Relaxed structures from a DFT study of one CO molecule in hydrogenated amorphous silicon, with 10% H (modelled as H12Si108)

They can include metastable forms, forms that only their symmetry keeps from distorting, and reference structures, such as a clean host or a free molecule. Many lattices were held, and may come from another functional. Learned potentials proposed many of the starting structures, and made any amorphous part.

A cell of the film with one added CO (1 C, 12 H, 1 O and 108 Si atoms), relaxed in r2SCAN+rVV10:
122
Lattice="12.8895 0.1706 -0.2173 0.1676 13.565 -0.2378 -0.2162 -0.2357 13.3633" pbc="T T T"
H 11.99 3.521 -0.235
Si 12.386 2.088 -0.14
Si 4.005 8.971 0.132
Si 11.506 10.664 0.199
Si 4.785 13.232 0.184
Si 6.188 6.148 0.368
Si 8.445 5.284 0.549
H 10.991 7.043 0.511
Si 9.537 7.337 0.623
Si 0.882 11.089 0.697
H 11.27 13.48 1.041
Si 3.162 3.363 1.216
H 1.844 4.064 1.23
Si 7.224 9.921 1.19
Si 8.555 13.32 1.216
Si 6.554 12.129 1.327
Si 5.701 8.175 1.502
Si 7.128 1.817 1.726
Si 4.778 4.962 1.807
C 0.514 6.63 1.77
Si 2.758 10.023 1.841
Si 11.989 0.991 1.85
O 0.08 7.674 1.937
Si 3.172 13.389 1.9
Si 0.947 12.866 2.17
Si 8.188 3.781 2.335
Si 9.096 9.03 2.268
Si 10.882 10.542 2.519
H 10.882 6.517 2.926
Si 3.382 1.862 3.015
Si 9.668 12.584 3.163
H 12.773 4.654 3.26
Si 3.547 6.192 3.316
Si 3.883 11.659 3.273
Si 6.427 4.742 3.515
Si 2.616 8.284 3.477
Si 6.012 12.574 3.536
Si 5.609 1.425 3.597
Si 10.705 1.044 3.763
Si 4.974 8.125 3.767
Si 9.37 2.885 4.133
Si 10.52 6.734 4.358
Si 8.653 8.153 4.391
Si 12.414 10.378 4.391
Si 0.672 12.282 4.467
Si 6.708 6.859 4.633
Si 7.976 12.01 4.721
Si 0.423 4.61 4.868
Si 2.737 4.721 5.035
Si 2.731 2.314 5.23
Si 5.927 3.194 5.199
Si 1.104 8.423 5.271
Si 2.839 12.021 5.3
Si 10.101 4.693 5.378
Si 12.161 0.694 5.473
Si 12.521 6.83 5.526
Si 7.915 2.186 5.832
Si 8.631 10.042 5.852
Si 0.505 2.544 5.993
H 11.248 4.216 6.213
Si 10.943 10.7 6.199
Si 7.575 0.044 6.649
Si 3.371 0.485 6.685
Si 6.761 6.299 6.887
Si 3.329 10.416 6.931
Si 11.375 12.942 6.896
Si 3.255 5.65 7.123
Si 2.766 8.113 7.055
Si 5.303 4.49 7.15
Si 8.82 5.253 7.187
Si 5.456 -0.041 7.691
Si 12.091 7.307 7.824
Si 8.362 3.122 7.885
Si 12.121 9.653 7.917
Si 7.376 10.079 7.906
Si 5.277 11.26 8.056
Si 9.421 13.343 8.054
Si 1.291 10.698 8.209
Si 0.814 2.893 8.308
Si 1.923 0.847 8.65
Si 6.656 7.932 8.588
Si 0.353 12.784 8.566
Si 10.162 6.265 8.753
Si 6.299 3.339 8.952
Si 2.127 4.718 9.054
Si 9.769 1.882 9.213
Si 8.954 11.321 9.275
Si 2.572 7.992 9.452
Si 11.865 2.971 9.601
Si 5.509 1.209 9.684
Si 0.785 6.526 9.669
Si 8.267 6.939 9.931
Si 11.114 10.463 9.894
Si 4.854 7.624 10.095
Si 2.199 10.117 10.241
Si 4.342 11.012 10.219
Si 7.203 4.872 10.486
Si 12.326 12.484 10.451
Si 3.289 1.002 10.611
Si 10.884 4.941 10.58
H 12.539 2.198 10.696
Si 3.339 4.572 11.207
Si 6.963 0.517 11.434
Si 8.98 1.77 11.376
Si 12.276 6.751 11.353
Si 8.085 11.864 11.368
Si 5.317 5.776 11.452
Si 5.099 9.369 11.611
Si 3.417 12.599 11.575
Si 11.043 8.878 11.688
Si 8.955 4.09 11.842
Si 8.838 8.106 11.888
Si 1.318 11.545 11.909
Si 10.814 0.407 11.975
H 2.373 5.337 12.066
Si 7.286 9.815 12.251
Si 3.633 2.548 12.373
H 0.16 6.236 12.797
Si 9.848 12.323 12.894
H 2.841 7.662 13.044
H 0.734 1.553 13.118
Si 5.592 1.391 13.159

A cell of the film with one added CO (1 C, 12 H, 1 O and 108 Si atoms), relaxed in r2SCAN+rVV10:
122
Lattice="12.8895 0.1706 -0.2173 0.1676 13.565 -0.2378 -0.2162 -0.2357 13.3633" pbc="T T T"
Si 12.483 1.94 -0.223
Si 3.974 8.954 0.12
Si 11.48 10.648 0.198
Si 4.766 13.228 0.187
Si 6.2 6.157 0.379
Si 8.474 5.307 0.574
H 11.013 7.262 0.601
Si 9.529 7.395 0.658
Si 0.853 11.077 0.686
H 11.245 13.506 1.032
Si 3.178 3.334 1.212
H 1.87 4.044 1.214
O 12.673 5.434 1.156
Si 7.172 9.929 1.196
Si 8.539 13.321 1.217
Si 6.532 12.139 1.332
C 11.718 4.852 1.371
Si 5.659 8.173 1.514
Si 7.107 1.818 1.726
Si 11.991 1 1.831
Si 4.788 4.94 1.8
Si 2.713 9.994 1.83
Si 3.151 13.366 1.904
Si 0.923 12.847 2.17
Si 8.161 3.786 2.334
Si 9.035 9.064 2.292
Si 10.854 10.541 2.521
Si 3.364 1.839 3.022
H 10.921 6.668 2.954
Si 9.663 12.599 3.163
Si 3.515 6.151 3.289
Si 3.862 11.626 3.269
H 12.686 4.564 3.448
Si 2.48 8.193 3.392
Si 6.407 4.739 3.53
Si 5.99 12.564 3.544
Si 5.591 1.414 3.605
Si 10.708 1.064 3.75
Si 4.878 8.135 3.765
Si 9.343 2.882 4.12
Si 10.488 6.773 4.378
Si 8.593 8.163 4.403
Si 12.392 10.368 4.393
Si 0.654 12.271 4.47
Si 6.637 6.868 4.632
Si 7.966 12.017 4.72
Si 0.405 4.603 5
Si 2.723 4.707 5.042
Si 2.716 2.303 5.238
Si 5.912 3.184 5.21
Si 10.068 4.707 5.339
Si 1.068 8.398 5.258
Si 2.824 12.011 5.296
Si 12.144 0.69 5.474
Si 12.477 6.837 5.581
Si 7.908 2.185 5.835
Si 8.602 10.049 5.858
Si 0.505 2.517 6.055
H 11.244 4.225 6.131
Si 10.918 10.688 6.199
Si 7.567 0.045 6.651
Si 3.364 0.472 6.688
Si 6.76 6.296 6.888
Si 3.313 10.402 6.92
Si 11.355 12.932 6.89
Si 2.758 8.097 7.033
Si 3.259 5.639 7.126
Si 5.308 4.485 7.167
Si 8.831 5.26 7.187
Si 5.449 -0.053 7.691
Si 8.363 3.127 7.882
Si 12.071 7.31 7.862
Si 12.098 9.647 7.918
Si 7.359 10.075 7.914
Si 5.259 11.248 8.053
Si 9.41 13.345 8.06
Si 1.275 10.679 8.198
Si 0.831 2.866 8.353
Si 6.657 7.921 8.597
Si 0.342 12.767 8.553
Si 1.929 0.817 8.665
Si 10.16 6.25 8.786
Si 6.305 3.331 8.965
Si 2.127 4.714 9.063
Si 9.764 1.887 9.216
Si 8.934 11.323 9.276
Si 2.572 7.981 9.435
Si 11.867 2.957 9.62
Si 5.512 1.195 9.685
Si 0.784 6.525 9.679
Si 11.087 10.451 9.883
Si 8.259 6.925 9.952
Si 4.85 7.609 10.095
Si 2.185 10.102 10.23
Si 4.324 11.002 10.215
Si 12.309 12.449 10.427
Si 7.208 4.855 10.511
Si 3.294 0.977 10.617
Si 10.91 4.936 10.619
H 12.528 2.147 10.696
Si 3.338 4.565 11.213
Si 6.965 0.513 11.439
Si 8.987 1.766 11.387
Si 12.292 6.782 11.375
Si 8.064 11.854 11.371
Si 5.318 5.769 11.466
Si 5.075 9.359 11.608
Si 3.403 12.579 11.583
Si 11.018 8.88 11.678
Si 10.797 0.352 11.949
Si 8.973 4.087 11.87
Si 8.816 8.111 11.902
Si 1.298 11.526 11.899
H 2.368 5.321 12.075
Si 7.255 9.813 12.258
Si 3.631 2.534 12.364
H 0.194 6.374 12.827
H 12.016 3.143 12.9
Si 9.825 12.302 12.897
H 2.821 7.642 13.022
H 0.816 1.248 13.061
Si 5.582 1.381 13.156

A cell of the film with one added CO (1 C, 12 H, 1 O and 108 Si atoms), relaxed in r2SCAN+rVV10:
122
Lattice="13.5731 0.2809 -0.1255 0.2768 13.2642 -0.0296 -0.1275 -0.0315 12.9481" pbc="T T T"
Si 12.748 11.524 0.027
Si 0.345 1.571 0.091
Si 2.931 10.129 0.099
H 11.31 1.035 0.175
H 12.342 10.1 0.151
Si 1.528 3.511 0.355
Si 7.264 3.386 0.473
Si 10.766 2.347 0.625
H 12.467 7.917 0.582
H 11.87 3.339 0.717
Si 6.833 7.291 1.145
Si 8.748 8.702 1.057
Si 0.28 7.334 1.17
Si 9.022 12.73 1.187
Si 3.372 2.329 1.276
Si 7.134 1.171 1.386
Si 7.627 10.783 1.352
Si 0.863 5.171 1.869
Si 3.12 5.796 1.888
H 11.907 5.938 1.854
Si 7.429 5.133 1.975
Si 2.914 11.344 2.148
Si 12.769 12.331 2.229
Si 0.171 0.793 2.382
H 11.397 9.579 2.448
Si 2.579 0.474 2.509
Si 10.329 8.591 2.805
Si 10.396 1.974 2.855
Si 3.932 3.922 2.944
Si 10.521 12.897 2.929
Si 1.083 8.52 3.02
Si 11.168 6.41 3.055
Si 5.687 8.093 3.088
Si 3.343 7.649 3.241
Si 0.905 10.805 3.327
Si 6.526 10.263 3.408
Si 9.281 5.205 3.458
Si 6.516 0.793 3.616
Si 12.561 2.478 3.737
Si 5.967 4.599 3.729
Si 4.427 11.077 3.902
Si 0.272 4.186 4.008
Si 4.305 0.123 4.181
Si 9.104 3.069 4.434
Si 8.741 12.834 4.559
Si 6.821 2.781 4.81
Si 6.342 6.636 4.825
Si 2.518 4.084 4.859
Si 12.572 6.139 4.93
Si 0.588 7.504 5.032
Si 9.561 8.913 5.013
Si 8.633 6.69 5.13
Si 2.685 6.526 5.233
Si 7.942 10.66 5.261
Si 1.165 11.096 5.677
O 11.343 11.574 5.822
Si 9.63 1.253 5.872
Si 11.985 1.56 5.869
Si 3.439 10.386 5.934
Si 4.419 0.688 6.441
Si 13.695 9.433 6.477
Si 11.365 8.914 6.59
Si 3.033 2.627 6.676
Si 3.548 8.119 6.709
C 10.977 12.27 6.667
Si 0.37 13.098 6.765
Si 5.582 7.174 6.922
Si 6.186 2.175 7.051
Si 11.63 6.63 7.057
Si 9.395 5.937 7.186
Si 6.841 10.785 7.416
Si 4.603 11.763 7.473
Si 1.37 1.567 7.825
Si 8.39 1.818 7.772
Si 11.551 2.664 7.929
Si 4.522 3.432 8.273
Si 9.529 3.822 8.28
Si 6.576 8.658 8.388
Si 4.803 5.739 8.62
Si 8.698 7.696 8.586
Si 10.232 9.522 8.55
Si 0.894 8.449 8.789
Si 13.43 12.75 8.847
Si 8.631 11.29 8.874
Si 13.529 3.165 9.021
Si 3.172 7.589 8.955
Si 12.786 7.136 9.117
Si 8.936 0.28 9.431
Si 11.279 0.856 9.535
Si 3.308 11.574 9.464
Si 1.668 0.227 9.678
Si 1.101 10.612 9.727
Si 0.269 4.968 10.139
Si 4.957 8.577 10.244
Si 11.333 8.61 10.417
Si 9.754 4.557 10.521
Si 6.361 5.604 10.46
Si 3.946 2.959 10.577
Si 8.512 6.519 10.566
Si 7.588 1.442 11.011
Si 12.502 2.248 10.987
Si 8.316 10.45 11.05
H 12.342 9.491 11.069
Si 6.161 3.424 11.235
Si 11.975 4.528 11.249
H 1.183 8.215 11.272
Si 4.386 10.544 11.33
Si 2.28 4.521 11.388
Si 9.301 8.37 11.736
H 9.46 11.21 11.651
Si 1.792 0.22 11.972
Si 5.447 7.041 12.03
Si 1.134 11.302 12.002
Si 8.99 2.965 12.108
H 11.618 12.166 12.098
Si 3.909 1.218 12.183
Si 6.441 11.212 12.245
Si 6.049 0.271 12.395
H 11.934 5.114 12.623
Si 3.325 6.261 12.58
Si 1.804 8 12.625
H 9.51 12.759 12.781

A cell of the film with one added CO (1 C, 12 H, 1 O and 108 Si atoms), relaxed in r2SCAN+rVV10:
122
Lattice="13.5731 0.2809 -0.1255 0.2768 13.2642 -0.0296 -0.1275 -0.0315 12.9481" pbc="T T T"
Si 12.761 11.515 0.032
Si 0.348 1.559 0.106
Si 2.944 10.12 0.093
H 11.292 0.999 0.176
H 12.362 10.091 0.17
Si 1.525 3.507 0.349
Si 7.26 3.376 0.476
Si 10.758 2.31 0.637
H 12.471 7.906 0.569
H 11.876 3.283 0.754
Si 8.751 8.705 1.033
Si 6.85 7.277 1.126
Si 0.285 7.327 1.155
Si 9.038 12.714 1.192
Si 3.379 2.323 1.252
Si 7.63 10.779 1.342
Si 7.147 1.158 1.391
H 11.899 5.932 1.816
Si 0.869 5.167 1.865
Si 3.13 5.796 1.854
Si 7.456 5.124 1.972
Si 2.932 11.345 2.136
Si 12.788 12.333 2.228
Si 0.186 0.795 2.402
H 11.404 9.572 2.422
Si 2.6 0.475 2.505
Si 10.331 8.588 2.775
Si 10.409 1.939 2.872
Si 3.961 3.919 2.894
Si 10.537 12.861 2.942
Si 11.174 6.409 3.024
Si 1.101 8.527 2.992
Si 5.712 8.087 3.066
Si 3.368 7.666 3.181
Si 0.926 10.81 3.315
Si 6.538 10.259 3.396
Si 9.306 5.185 3.467
Si 6.547 0.771 3.621
Si 5.985 4.591 3.716
Si 12.568 2.457 3.776
Si 4.44 11.068 3.89
Si 0.279 4.185 4.016
Si 4.333 0.112 4.172
Si 9.113 3.039 4.443
Si 8.789 12.8 4.589
Si 6.825 2.769 4.804
Si 2.561 4.075 4.801
Si 6.357 6.632 4.81
Si 12.575 6.173 4.903
Si 0.61 7.52 5.005
Si 9.565 8.924 4.982
Si 8.648 6.688 5.12
Si 2.719 6.543 5.155
Si 7.942 10.648 5.259
Si 1.191 11.101 5.663
Si 9.625 1.224 5.883
Si 11.969 1.486 5.893
Si 3.456 10.377 5.918
Si 4.435 0.666 6.434
Si 3.046 2.592 6.643
Si 11.363 9.032 6.558
Si 0.139 9.172 6.582
Si 3.559 8.111 6.676
Si 0.363 13.06 6.782
Si 5.596 7.174 6.908
Si 6.185 2.173 7.045
Si 11.619 6.728 7.025
C 0.647 4.58 7.242
Si 9.412 5.957 7.18
O 1.491 5.341 7.448
Si 6.837 10.781 7.41
Si 4.602 11.751 7.469
Si 1.369 1.562 7.825
Si 8.39 1.835 7.771
Si 11.554 2.63 7.942
Si 4.513 3.433 8.252
Si 9.551 3.832 8.275
Si 6.586 8.655 8.38
Si 10.228 9.567 8.534
Si 4.808 5.742 8.607
Si 8.713 7.715 8.577
Si 0.894 8.449 8.788
Si 3.189 7.606 8.934
Si 8.618 11.31 8.86
Si 13.425 12.735 8.86
Si 13.515 3.173 9.04
Si 12.761 7.161 9.129
Si 8.926 0.295 9.43
Si 3.304 11.579 9.46
Si 11.271 0.846 9.554
Si 1.656 0.228 9.686
Si 1.1 10.603 9.734
Si 0.174 4.976 10.236
Si 4.968 8.584 10.23
Si 6.367 5.603 10.441
Si 11.328 8.655 10.401
Si 9.736 4.55 10.526
Si 3.94 2.956 10.558
Si 8.516 6.526 10.552
Si 7.581 1.442 11.018
Si 12.494 2.233 11.015
Si 8.312 10.466 11.036
H 12.329 9.536 11.064
Si 6.156 3.427 11.232
Si 11.922 4.496 11.329
H 1.176 8.222 11.259
Si 4.39 10.545 11.32
Si 2.261 4.515 11.37
H 9.463 11.221 11.633
Si 9.3 8.384 11.712
Si 1.794 0.212 11.977
Si 5.45 7.037 12.011
Si 1.144 11.292 12.005
Si 8.987 2.955 12.118
H 11.626 12.143 12.098
Si 3.909 1.213 12.166
Si 6.441 11.215 12.241
Si 6.047 0.27 12.402
Si 3.321 6.257 12.545
Si 1.805 7.997 12.607
H 11.839 5.067 12.705
H 9.529 12.74 12.788

A cell of the film with one added CO (1 C, 12 H, 1 O and 108 Si atoms), relaxed in r2SCAN+rVV10:
122
Lattice="13.5731 0.2809 -0.1255 0.2768 13.2642 -0.0296 -0.1275 -0.0315 12.9481" pbc="T T T"
Si 12.743 11.52 0.015
Si 0.372 1.563 0.077
Si 2.919 10.117 0.092
H 11.33 1.026 0.173
H 12.344 10.094 0.151
Si 1.561 3.496 0.354
Si 7.303 3.39 0.487
Si 10.803 2.339 0.639
H 12.467 7.899 0.575
H 11.92 3.317 0.746
Si 8.749 8.702 1.039
Si 6.84 7.283 1.141
Si 3.438 2.326 1.234
Si 0.277 7.308 1.165
Si 9.034 12.713 1.209
Si 7.625 10.776 1.35
Si 7.19 1.197 1.465
H 11.889 5.917 1.833
Si 0.862 5.146 1.873
Si 3.118 5.78 1.899
Si 7.432 5.13 1.991
Si 2.925 11.346 2.122
Si 12.785 12.335 2.21
Si 0.197 0.791 2.374
H 11.406 9.562 2.43
Si 2.612 0.48 2.464
Si 10.329 8.582 2.781
Si 10.411 1.942 2.864
Si 3.917 3.897 2.948
Si 10.541 12.864 2.949
Si 11.161 6.398 3.037
Si 1.09 8.511 3.001
Si 5.69 8.082 3.084
Si 3.345 7.64 3.242
Si 0.916 10.799 3.29
Si 6.53 10.253 3.402
Si 9.288 5.184 3.478
Si 6.547 0.773 3.662
Si 5.955 4.584 3.728
Si 12.569 2.438 3.765
Si 4.43 11.066 3.874
Si 0.258 4.168 4.02
Si 4.317 0.112 4.153
Si 9.109 3.032 4.442
Si 8.789 12.797 4.603
Si 6.821 2.78 4.825
Si 6.347 6.623 4.82
Si 2.507 4.078 4.863
Si 12.565 6.15 4.912
Si 0.581 7.513 5.016
Si 9.557 8.919 4.984
Si 8.636 6.687 5.129
Si 2.672 6.518 5.231
Si 7.936 10.643 5.263
Si 1.171 11.089 5.636
Si 9.616 1.224 5.895
Si 11.959 1.475 5.882
Si 3.428 10.349 5.882
Si 4.41 0.671 6.411
Si 13.687 9.46 6.447
Si 11.349 9.019 6.562
Si 3.025 2.609 6.67
Si 3.548 8.105 6.694
Si 0.35 13.041 6.763
Si 5.586 7.172 6.913
Si 11.617 6.71 7.022
Si 6.169 2.173 7.051
Si 9.404 5.958 7.186
Si 6.822 10.781 7.407
Si 4.565 11.716 7.414
Si 1.357 1.532 7.798
Si 8.379 1.838 7.784
Si 11.563 2.642 7.923
Si 4.504 3.441 8.267
Si 9.552 3.832 8.274
Si 6.575 8.656 8.381
Si 10.221 9.567 8.539
Si 4.806 5.741 8.611
Si 8.706 7.718 8.578
Si 0.879 8.451 8.768
Si 13.393 12.705 8.835
Si 3.17 7.604 8.944
Si 8.606 11.314 8.865
Si -0.028 2.868 9.138
Si 12.777 7.142 9.09
O 5.445 0.257 9.447
Si 8.933 0.296 9.44
Si 3.291 11.542 9.436
Si 11.273 0.85 9.535
Si 1.619 0.194 9.655
Si 1.061 10.585 9.737
C 4.507 0.194 10.146
Si 0.27 4.97 10.113
Si 4.963 8.571 10.241
Si 6.381 5.597 10.449
Si 11.335 8.635 10.394
Si 9.771 4.576 10.517
Si 3.974 3.058 10.59
Si 8.523 6.537 10.557
Si 12.513 2.242 10.982
H 12.35 9.505 11.049
Si 8.307 10.476 11.046
Si 7.641 1.451 11.069
Si 6.203 3.423 11.247
Si 11.991 4.526 11.238
H 1.19 8.193 11.263
Si 4.381 10.532 11.33
Si 2.267 4.553 11.397
H 9.456 11.236 11.638
Si 9.304 8.393 11.718
Si 1.807 0.199 11.954
Si 5.453 7.027 12.025
Si 1.129 11.29 11.996
Si 3.953 1.177 12.051
Si 9.038 2.991 12.128
H 11.613 12.15 12.079
Si 6.438 11.238 12.253
Si 6.112 0.305 12.497
H 11.959 5.1 12.617
Si 3.327 6.265 12.595
Si 1.797 7.994 12.624
H 9.526 12.754 12.806

A cell of the film with one added CO (1 C, 12 H, 1 O and 108 Si atoms), relaxed in r2SCAN+rVV10:
122
Lattice="13.5731 0.2809 -0.1255 0.2768 13.2642 -0.0296 -0.1275 -0.0315 12.9481" pbc="T T T"
Si 12.761 11.527 -0.001
H 11.323 1.025 0.144
Si 0.357 1.573 0.067
Si 2.938 10.134 0.076
H 12.368 10.1 0.13
Si 1.539 3.515 0.331
Si 7.278 3.387 0.449
Si 10.782 2.337 0.597
H 12.473 7.92 0.56
H 11.884 3.331 0.687
Si 8.754 8.707 1.043
Si 0.286 7.337 1.147
Si 6.838 7.298 1.127
Si 9.033 12.731 1.17
Si 3.383 2.332 1.254
Si 7.635 10.788 1.341
Si 7.144 1.172 1.361
Si 0.87 5.175 1.844
H 11.911 5.942 1.827
Si 7.435 5.14 1.948
Si 3.124 5.805 1.863
Si 2.923 11.347 2.127
Si 12.779 12.338 2.198
Si 0.181 0.799 2.359
H 11.406 9.588 2.426
Si 2.588 0.477 2.485
Si 10.413 1.976 2.83
Si 10.34 8.598 2.786
Si 3.938 3.931 2.917
Si 10.536 12.897 2.912
Si 11.178 6.417 3.031
Si 1.09 8.525 2.996
Si 5.695 8.101 3.071
Si 3.35 7.656 3.22
Si 0.909 10.81 3.302
Si 9.286 5.223 3.434
Si 6.538 10.27 3.398
Si 6.521 0.792 3.587
Si 12.573 2.48 3.721
Si 5.973 4.606 3.702
Si 4.435 11.08 3.883
Si 0.282 4.188 3.982
Si 4.314 0.127 4.157
Si 9.101 3.084 4.389
Si 8.757 12.857 4.55
Si 6.82 2.783 4.778
Si 2.527 4.091 4.835
Si 6.351 6.64 4.805
Si 12.582 6.14 4.904
Si 0.591 7.511 5.008
Si 9.571 8.928 4.993
Si 8.641 6.7 5.114
Si 2.689 6.534 5.211
Si 7.957 10.679 5.249
Si 1.173 11.1 5.652
C 11.562 11.656 5.741
Si 9.626 1.305 5.823
Si 11.981 1.552 5.844
Si 3.45 10.389 5.914
Si 4.431 0.691 6.417
Si 3.047 2.633 6.649
Si 11.367 8.904 6.582
Si 0.13 9.156 6.587
Si 3.556 8.123 6.689
O 10.981 11.907 6.701
Si 0.381 13.102 6.737
Si 5.589 7.174 6.901
Si 6.196 2.18 7.024
Si 11.642 6.619 7.033
Si 9.404 5.936 7.168
Si 6.853 10.785 7.401
Si 4.616 11.766 7.452
Si 8.4 1.821 7.744
Si 1.386 1.572 7.796
Si 11.565 2.67 7.899
Si 4.532 3.435 8.251
Si 9.539 3.822 8.263
Si 6.586 8.655 8.367
Si 10.23 9.511 8.544
Si 4.812 5.741 8.602
Si 8.705 7.687 8.577
Si 0.901 8.453 8.774
Si 13.456 12.765 8.82
Si 3.181 7.596 8.935
Si 8.634 11.278 8.869
Si -0.029 2.887 9.117
Si 12.797 7.137 9.096
Si 8.951 0.275 9.397
Si 3.323 11.583 9.443
Si 11.292 0.86 9.503
Si 1.688 0.241 9.653
Si 1.115 10.621 9.702
Si 0.284 4.968 10.112
Si 4.967 8.581 10.223
Si 6.367 5.604 10.446
Si 11.34 8.603 10.404
Si 9.767 4.557 10.504
Si 3.956 2.959 10.555
Si 8.519 6.512 10.557
Si 7.604 1.441 10.984
Si 12.518 2.248 10.959
Si 8.318 10.447 11.044
H 12.35 9.482 11.054
Si 6.172 3.422 11.213
Si 11.99 4.527 11.225
H 1.184 8.222 11.248
Si 4.395 10.547 11.31
Si 2.291 4.524 11.366
H 9.468 11.204 11.639
Si 9.307 8.366 11.723
Si 1.805 0.226 11.948
Si 5.454 7.047 12.011
Si 1.146 11.31 11.976
Si 9.004 2.96 12.086
H 11.624 12.154 12.067
Si 3.922 1.221 12.162
Si 6.447 11.212 12.237
Si 6.062 0.272 12.37
H 11.956 5.109 12.6
Si 3.33 6.268 12.556
Si 1.808 8.006 12.6
H 9.521 12.754 12.764

A cell of the film with one added CO (1 C, 12 H, 1 O and 108 Si atoms), relaxed in r2SCAN+rVV10:
122
Lattice="13.5731 0.2809 -0.1255 0.2768 13.2642 -0.0296 -0.1275 -0.0315 12.9481" pbc="T T T"
Si 12.753 11.57 0.026
Si 0.367 1.608 0.056
Si 2.926 10.134 0.091
H 12.367 10.147 0.229
H 11.289 1.074 0.262
Si 1.545 3.541 0.336
Si 7.263 3.396 0.458
H 12.472 7.827 0.481
Si 10.783 2.428 0.631
H 11.929 3.371 0.65
Si 8.78 8.642 1.048
Si 0.271 7.314 1.141
Si 6.839 7.27 1.132
Si 9.024 12.801 1.194
Si 3.394 2.355 1.25
Si 7.105 1.195 1.378
Si 7.687 10.774 1.353
Si 0.873 5.17 1.885
H 11.884 5.457 1.86
Si 3.12 5.823 1.871
Si 7.425 5.113 1.986
Si 2.905 11.365 2.133
Si 12.806 12.512 2.176
Si 0.228 0.901 2.356
H 11.693 8.814 2.366
Si 2.607 0.505 2.49
O 10.509 10.686 2.498
Si 10.41 8.157 2.717
Si 10.415 2.236 2.887
Si 3.936 3.948 2.924
Si 10.576 13.202 2.877
Si 11.171 6.016 3.044
Si 1.041 8.561 2.971
Si 5.678 8.093 3.06
Si 3.321 7.688 3.213
Si 0.865 10.86 3.285
Si 6.527 10.259 3.376
Si 6.491 0.788 3.601
Si 9.192 5.126 3.575
C 10.68 10.855 3.646
Si 5.96 4.598 3.734
Si 12.596 2.514 3.776
Si 4.424 11.07 3.88
Si 0.335 4.191 4.059
Si 4.298 0.113 4.173
Si 8.751 12.853 4.506
Si 9.03 3.041 4.563
Si 6.75 2.754 4.821
Si 6.342 6.652 4.812
Si 2.564 4.106 4.866
Si 12.581 6.122 4.928
Si 9.67 8.886 4.902
Si 0.551 7.534 4.98
Si 8.627 6.724 5.142
Si 2.66 6.561 5.204
Si 7.995 10.638 5.184
Si 1.17 11.107 5.634
Si 9.617 1.183 5.877
Si 11.959 1.484 5.86
Si 3.439 10.387 5.91
Si 4.414 0.674 6.434
Si 13.693 9.465 6.441
Si 11.368 8.992 6.565
Si 3.037 2.62 6.668
Si 3.537 8.129 6.691
Si 0.351 13.057 6.756
Si 5.569 7.177 6.904
Si 11.63 6.692 7.037
Si 6.17 2.155 7.064
Si 9.406 5.959 7.179
Si 6.879 10.78 7.368
Si 4.618 11.747 7.449
Si 1.356 1.55 7.789
Si 8.388 1.81 7.768
Si 11.551 2.646 7.902
Si 4.513 3.427 8.273
Si 9.538 3.823 8.253
Si 6.58 8.662 8.357
Si 10.235 9.549 8.536
Si 4.797 5.739 8.602
Si 8.704 7.715 8.57
Si 0.895 8.469 8.763
Si 13.435 12.744 8.84
Si 3.171 7.6 8.939
Si 8.635 11.302 8.859
Si 13.53 3.163 8.987
Si 12.793 7.159 9.098
Si 8.94 0.286 9.436
Si 11.282 0.857 9.528
Si 3.332 11.578 9.456
Si 1.678 0.228 9.653
Si 1.116 10.618 9.722
Si 0.275 4.975 10.093
Si 4.965 8.585 10.226
Si 6.361 5.604 10.435
Si 11.337 8.627 10.405
Si 9.756 4.561 10.495
Si 8.511 6.52 10.537
Si 3.943 2.965 10.57
Si 7.597 1.445 11.021
Si 12.503 2.262 10.967
Si 8.326 10.461 11.039
H 12.331 9.511 11.078
Si 6.162 3.428 11.22
Si 11.981 4.546 11.209
H 1.182 8.225 11.255
Si 4.398 10.543 11.334
Si 2.281 4.541 11.363
H 9.471 11.217 11.645
Si 9.298 8.366 11.71
Si 1.798 0.23 11.949
Si 5.457 7.04 12.01
Si 1.136 11.314 11.993
Si 8.998 2.984 12.099
H 11.611 12.157 12.07
Si 3.915 1.221 12.166
Si 6.463 11.202 12.258
Si 6.049 0.265 12.391
H 11.954 5.149 12.575
Si 3.332 6.272 12.556
Si 1.802 7.999 12.607
H 9.488 12.795 12.774
